Relaxed structures: C2/c SrAl4O7(001) on P-4m2 CdZnTe2(112) [zincblende (110)]

2 cells of SrAl4O7(001) on 2 of CdZnTe2(112), with [010] along [11-1]; the film is strained by −0.8% and −3.7% in the plane and +1.6% along its normal. The learned potential PET-MAD placed the film on the substrate, for up to three pairs of terminations. DFT then relaxed up to 6 Å on each side of the interface, with the rest of the substrate held and the rest of the film rigid, and the same atoms of each slab alone.

The interface (56 Al, 20 Cd, 98 O, 14 Sr, 40 Te and 20 Zn atoms), relaxed in r2SCAN+rVV10:
248
Lattice="0 8.9427 0 -12.5314 0 0 0 0 53.76" pbc="T T F"
Te -10.996 8.486 6.88
Te -4.73 8.486 6.88
Te -11.207 4.248 7.043
Te -4.942 4.248 7.043
Cd -9.852 1.925 7.694
Cd -3.586 1.925 7.694
Zn -9.844 6.335 7.732
Zn -3.578 6.335 7.732
Zn -12.508 4.149 9.324
Zn -6.243 4.149 9.324
Te -7.802 6.304 9.324
Te -1.536 6.304 9.324
Cd -12.444 8.62 9.286
Cd -6.178 8.62 9.286
Te -7.785 1.997 9.522
Te -1.519 1.997 9.522
Te -10.968 4.096 11.508
Te -4.702 4.096 11.508
Zn -9.399 1.951 11.623
Zn -3.133 1.951 11.623
Cd -9.399 6.423 11.623
Cd -3.133 6.423 11.623
Te -10.965 8.753 11.715
Te -4.699 8.753 11.715
Te -7.832 1.897 13.765
Te -1.566 1.897 13.765
Cd -6.266 4.228 13.858
Cd 0 4.228 13.858
Zn -6.266 8.699 13.858
Zn 0 8.699 13.858
Te -7.832 6.558 13.951
Te -1.566 6.558 13.951
Te -10.965 8.645 16.001
Te -4.699 8.645 16.001
Cd -9.399 2.033 16.093
Cd -3.133 2.033 16.093
Zn -9.399 6.504 16.093
Zn -3.133 6.504 16.093
Te -10.965 4.362 16.186
Te -4.699 4.362 16.186
Te -7.832 6.45 18.236
Te -1.566 6.45 18.236
Zn -6.266 4.309 18.328
Zn 0 4.309 18.328
Cd -6.266 8.78 18.328
Cd 0 8.78 18.328
Te -7.832 2.167 18.421
Te -1.566 2.167 18.421
Te -10.965 4.255 20.471
Te -4.699 4.255 20.471
Zn -9.399 2.114 20.564
Zn -3.133 2.114 20.564
Cd -9.399 6.585 20.564
Cd -3.133 6.585 20.564
Te -10.965 8.915 20.656
Te -4.699 8.915 20.656
Te -1.6 2.042 22.737
Te -7.806 2.07 22.675
Zn -6.331 8.821 22.747
Cd -6.22 4.385 22.834
Cd -0.021 4.352 22.78
Te -1.496 6.733 22.831
Zn -12.502 8.893 22.811
Te -7.866 6.659 22.924
Te -4.734 8.703 24.856
Te -10.834 8.84 24.894
Cd -3.275 2.112 25.009
Zn -9.517 6.559 25.024
Zn -3 6.696 24.98
Cd -9.254 2.242 25.066
Te -11.034 4.424 25.142
Te -4.584 4.576 25.125
Cd -6.433 8.832 27.008
Zn -0.191 4.424 27.148
Zn -6.228 4.657 27.144
Cd -12.459 8.927 27.099
Te -1.603 6.691 27.162
Te -7.634 2.425 27.294
Te -8.116 6.516 27.289
Te -1.723 2.164 27.353
O -12.232 4.295 29.041
O -5.697 5.127 29.076
O -5.855 8.641 29.143
O -11.785 0.863 29.238
O -11.11 6.978 29.39
O -4.705 2.414 29.455
O -9.188 0.234 29.716
O -3.015 4.768 29.721
Al -7.215 5.562 29.828
Al -0.842 1.214 29.864
Sr -9.735 2.736 29.882
Al -4.576 4.034 29.919
Al -1.372 4.199 29.905
Al -7.548 8.605 29.936
Sr -3.351 7.285 29.955
Al -10.784 8.537 29.965
Al -5.319 1.036 30.204
Al -11.659 5.577 30.159
O -1.226 2.66 30.7
O -7.523 7.026 30.661
O -6.936 1.019 30.949
O -7.808 4.297 30.884
O -0.745 5.551 30.918
O -1.445 8.841 30.861
O -10.607 4.967 31.425
O -4.259 0.472 31.48
O -5.141 4.15 31.698
O -11.341 8.57 31.747
O -10.514 2.352 32.166
O -4.242 6.82 32.174
Al -6.826 3.934 32.316
Al -0.519 8.411 32.315
Al -7.336 0.859 32.642
Sr -2.607 2.008 32.608
Al -1.099 5.333 32.628
Sr -8.901 6.475 32.606
O -8.834 0.012 32.674
O -2.595 4.48 32.666
Al -4.146 5.206 32.736
Al -10.382 0.745 32.752
Al -10.86 3.92 32.818
Al -4.571 8.375 32.853
O -7.154 2.477 33.184
O -0.91 6.955 33.164
O -12.487 4.246 33.464
O -6.202 8.709 33.477
O -0.751 0.663 33.608
O -7.034 5.132 33.614
O -9.884 4.375 34.207
O -3.601 8.829 34.237
O -10.751 0.757 34.489
O -4.485 5.229 34.489
O -3.524 2.561 34.877
O -9.79 7.032 34.877
Al -12.402 1.028 35.082
Al -6.136 5.499 35.082
Al -0.33 4.188 35.219
Al -6.596 8.66 35.219
O -8.127 0.499 35.318
Sr -8.135 2.96 35.325
O -1.862 4.971 35.318
Sr -1.87 7.431 35.325
Al -3.386 4.18 35.42
Al -9.652 8.651 35.42
Al -3.856 1.021 35.56
Al -10.122 5.492 35.56
O -0.191 2.571 35.764
O -6.457 7.043 35.764
O -5.511 0.772 36.157
O -11.776 5.243 36.157
O -6.374 4.367 36.403
O -0.109 8.838 36.403
O -2.884 0.596 36.94
O -9.15 5.067 36.94
O -3.747 4.189 37.187
O -10.012 8.661 37.187
O -9.075 2.39 37.577
O -2.809 6.861 37.577
Al -5.401 3.941 37.782
Al -11.667 8.412 37.782
Al -5.873 0.783 37.923
Al -12.138 5.254 37.923
Sr -1.124 2.001 38.017
O -1.132 4.464 38.02
Sr -7.39 6.473 38.017
O -7.397 8.935 38.02
Al -8.928 0.775 38.124
Al -2.662 5.247 38.124
Al -9.389 3.934 38.26
Al -3.123 8.406 38.26
O -5.737 2.402 38.466
O -12.002 6.873 38.466
O -11.039 4.207 38.854
O -4.773 8.678 38.854
O -11.895 0.609 39.1
O -5.63 5.081 39.1
O -8.418 4.353 39.644
O -2.152 8.824 39.644
O -9.274 0.757 39.891
O -3.008 5.229 39.891
O -2.048 2.561 40.278
O -8.313 7.032 40.278
Al -10.926 1.028 40.484
Al -4.66 5.499 40.484
Al -11.385 4.188 40.621
Al -5.119 8.66 40.621
O -6.651 0.499 40.719
Sr -6.659 2.96 40.727
O -0.385 4.971 40.719
Sr -0.393 7.431 40.727
Al -1.91 4.18 40.822
Al -8.175 8.651 40.822
Al -2.38 1.021 40.962
Al -8.646 5.492 40.962
O -11.246 2.571 41.166
O -4.981 7.043 41.166
O -4.034 0.772 41.559
O -10.3 5.243 41.559
O -4.898 4.367 41.805
O -11.164 8.838 41.805
O -1.496 0.651 42.436
O -7.761 5.122 42.436
O -2.291 4.213 42.579
O -8.556 8.684 42.579
O -7.695 2.45 42.819
O -1.429 6.922 42.819
Al -3.934 3.935 43.199
Al -10.2 8.406 43.199
Al -4.391 0.764 43.302
Al -10.656 5.236 43.302
O -5.942 0.041 43.394
Al -7.453 0.864 43.425
Sr -12.15 2.024 43.441
O -12.208 4.512 43.394
Al -1.187 5.335 43.425
Sr -5.884 6.495 43.441
Al -8.032 3.892 43.691
Al -1.767 8.364 43.691
O -4.209 2.369 43.891
O -10.475 6.84 43.891
O -9.713 4.13 44.327
O -3.447 8.602 44.327
O -10.482 0.528 44.562
O -4.217 4.999 44.562
O -7.812 1.084 45.118
O -7.054 4.323 45.103
O -1.546 5.556 45.118
O -0.788 8.794 45.103
O -0.788 2.615 45.577
O -7.054 7.086 45.577
Al -9.44 1.105 45.865
Al -1.543 1.151 45.934
Al -7.808 5.623 45.934
Al -3.175 5.577 45.865
Sr -4.75 2.804 46.214
Al -10.319 4.109 46.166
Al -0.986 4.231 46.216
Sr -11.015 7.275 46.214
Al -4.054 8.58 46.166
Al -7.251 8.702 46.216
O -5.622 0.351 46.521
O -11.887 4.822 46.521
O -10.058 2.498 46.603
O -3.792 6.97 46.603
O -3.031 0.981 46.709
O -9.297 5.453 46.709
O -2.669 4.213 46.884
O -8.934 8.684 46.884

The strained slab of C2/c SrAl4O7(001) alone (56 Al, 98 O and 14 Sr atoms), relaxed in r2SCAN+rVV10:
168
Lattice="0 8.9427 0 -12.5314 0 0 0 0 32" pbc="T T F"
O -12.133 4.202 7.136
O -5.867 8.673 7.136
O -11.764 0.965 7.316
O -5.498 5.436 7.316
O -4.76 2.492 7.408
O -11.025 6.964 7.408
O -9.172 0.339 7.503
O -2.906 4.811 7.503
Sr -10.041 2.787 7.776
Al -1.278 4.224 7.812
Sr -3.775 7.259 7.776
Al -7.543 8.695 7.812
Al -4.473 4.096 7.857
Al -10.738 8.567 7.857
Al -0.713 1.145 8.098
Al -6.979 5.616 8.098
Al -5.355 1.094 8.152
Al -11.62 5.565 8.152
O -1.472 2.606 8.454
O -7.737 7.077 8.454
O -6.98 1.079 8.908
O -7.729 4.321 8.935
O -0.714 5.551 8.908
O -1.464 8.793 8.935
O -4.307 0.511 9.45
O -10.573 4.982 9.45
O -5.074 4.109 9.703
O -11.34 8.581 9.703
O -10.573 2.349 10.12
O -4.308 6.82 10.12
Al -6.755 3.881 10.343
Al -0.49 8.352 10.343
O -8.844 0.025 10.626
Al -7.335 0.851 10.601
Sr -2.644 2.009 10.579
O -2.578 4.497 10.626
Al -1.069 5.323 10.601
Sr -8.91 6.48 10.579
Al -10.394 0.747 10.721
Al -4.129 5.218 10.721
Al -10.85 3.917 10.812
Al -4.584 8.388 10.812
O -7.094 2.437 11.214
O -0.828 6.909 11.214
O -12.488 4.206 11.442
O -6.222 8.677 11.442
O -0.752 0.649 11.59
O -7.018 5.12 11.59
O -9.877 4.354 12.201
O -3.611 8.825 12.201
O -10.749 0.747 12.47
O -4.484 5.219 12.47
O -3.523 2.551 12.857
O -9.789 7.022 12.857
Al -12.401 1.017 13.063
Al -6.135 5.489 13.063
Al -0.329 4.178 13.2
Al -6.595 8.65 13.2
O -8.126 0.489 13.298
Sr -8.134 2.95 13.306
O -1.861 4.961 13.298
Sr -1.868 7.421 13.306
Al -3.385 4.17 13.401
Al -9.651 8.641 13.401
Al -3.855 1.011 13.541
Al -10.121 5.482 13.541
O -0.19 2.561 13.745
O -6.456 7.033 13.745
O -5.509 0.761 14.138
O -11.775 5.233 14.138
O -6.373 4.357 14.383
O -0.107 8.828 14.383
O -2.883 0.586 14.921
O -9.148 5.057 14.921
O -3.745 4.179 15.167
O -10.011 8.651 15.167
O -9.074 2.38 15.557
O -2.808 6.851 15.557
Al -5.4 3.931 15.763
Al -11.666 8.402 15.763
Al -5.872 0.773 15.903
Al -12.137 5.244 15.903
Sr -1.123 1.991 15.998
O -1.131 4.454 16.001
Sr -7.389 6.462 15.998
O -7.396 8.925 16.001
Al -8.927 0.765 16.105
Al -2.661 5.236 16.105
Al -9.387 3.924 16.241
Al -3.122 8.396 16.241
O -5.736 2.392 16.447
O -12.001 6.863 16.447
O -11.037 4.197 16.835
O -4.772 8.668 16.835
O -11.894 0.599 17.08
O -5.628 5.071 17.08
O -8.417 4.342 17.625
O -2.151 8.814 17.625
O -9.273 0.747 17.871
O -3.007 5.219 17.871
O -2.046 2.551 18.259
O -8.312 7.022 18.259
Al -10.924 1.017 18.465
Al -4.659 5.489 18.465
Al -11.384 4.178 18.601
Al -5.118 8.65 18.601
O -6.65 0.489 18.7
Sr -6.658 2.95 18.707
O -0.384 4.961 18.7
Sr -0.392 7.421 18.707
Al -1.909 4.17 18.803
Al -8.174 8.641 18.803
Al -2.379 1.011 18.943
Al -8.644 5.482 18.943
O -11.245 2.561 19.147
O -4.979 7.033 19.147
O -4.033 0.761 19.54
O -10.299 5.233 19.54
O -4.897 4.357 19.785
O -11.162 8.828 19.785
O -1.494 0.641 20.416
O -7.76 5.112 20.416
O -2.289 4.202 20.559
O -8.555 8.674 20.559
O -7.693 2.44 20.799
O -1.428 6.912 20.799
Al -3.933 3.925 21.179
Al -10.199 8.396 21.179
Al -4.389 0.754 21.283
Al -10.655 5.225 21.283
O -5.941 0.031 21.374
Al -7.452 0.854 21.406
Sr -12.149 2.014 21.422
O -12.207 4.502 21.374
Al -1.186 5.325 21.406
Sr -5.883 6.485 21.422
Al -8.031 3.882 21.672
Al -1.766 8.353 21.672
O -4.208 2.359 21.872
O -10.474 6.83 21.872
O -9.712 4.12 22.308
O -3.446 8.592 22.308
O -10.481 0.518 22.542
O -4.215 4.989 22.542
O -7.811 1.074 23.099
O -7.053 4.312 23.084
O -1.545 5.546 23.099
O -0.787 8.784 23.084
O -0.787 2.605 23.557
O -7.053 7.076 23.557
Al -9.439 1.095 23.846
Al -3.174 5.566 23.846
Al -1.542 1.141 23.915
Al -7.807 5.612 23.915
Al -10.318 4.099 24.146
Al -4.053 8.57 24.146
Sr -4.748 2.794 24.195
Al -0.984 4.22 24.197
Sr -11.014 7.265 24.195
Al -7.25 8.692 24.197
O -5.62 0.341 24.502
O -11.886 4.812 24.502
O -10.057 2.488 24.583
O -3.791 6.96 24.583
O -3.03 0.971 24.689
O -9.296 5.442 24.689
O -2.668 4.203 24.865
O -8.933 8.674 24.865
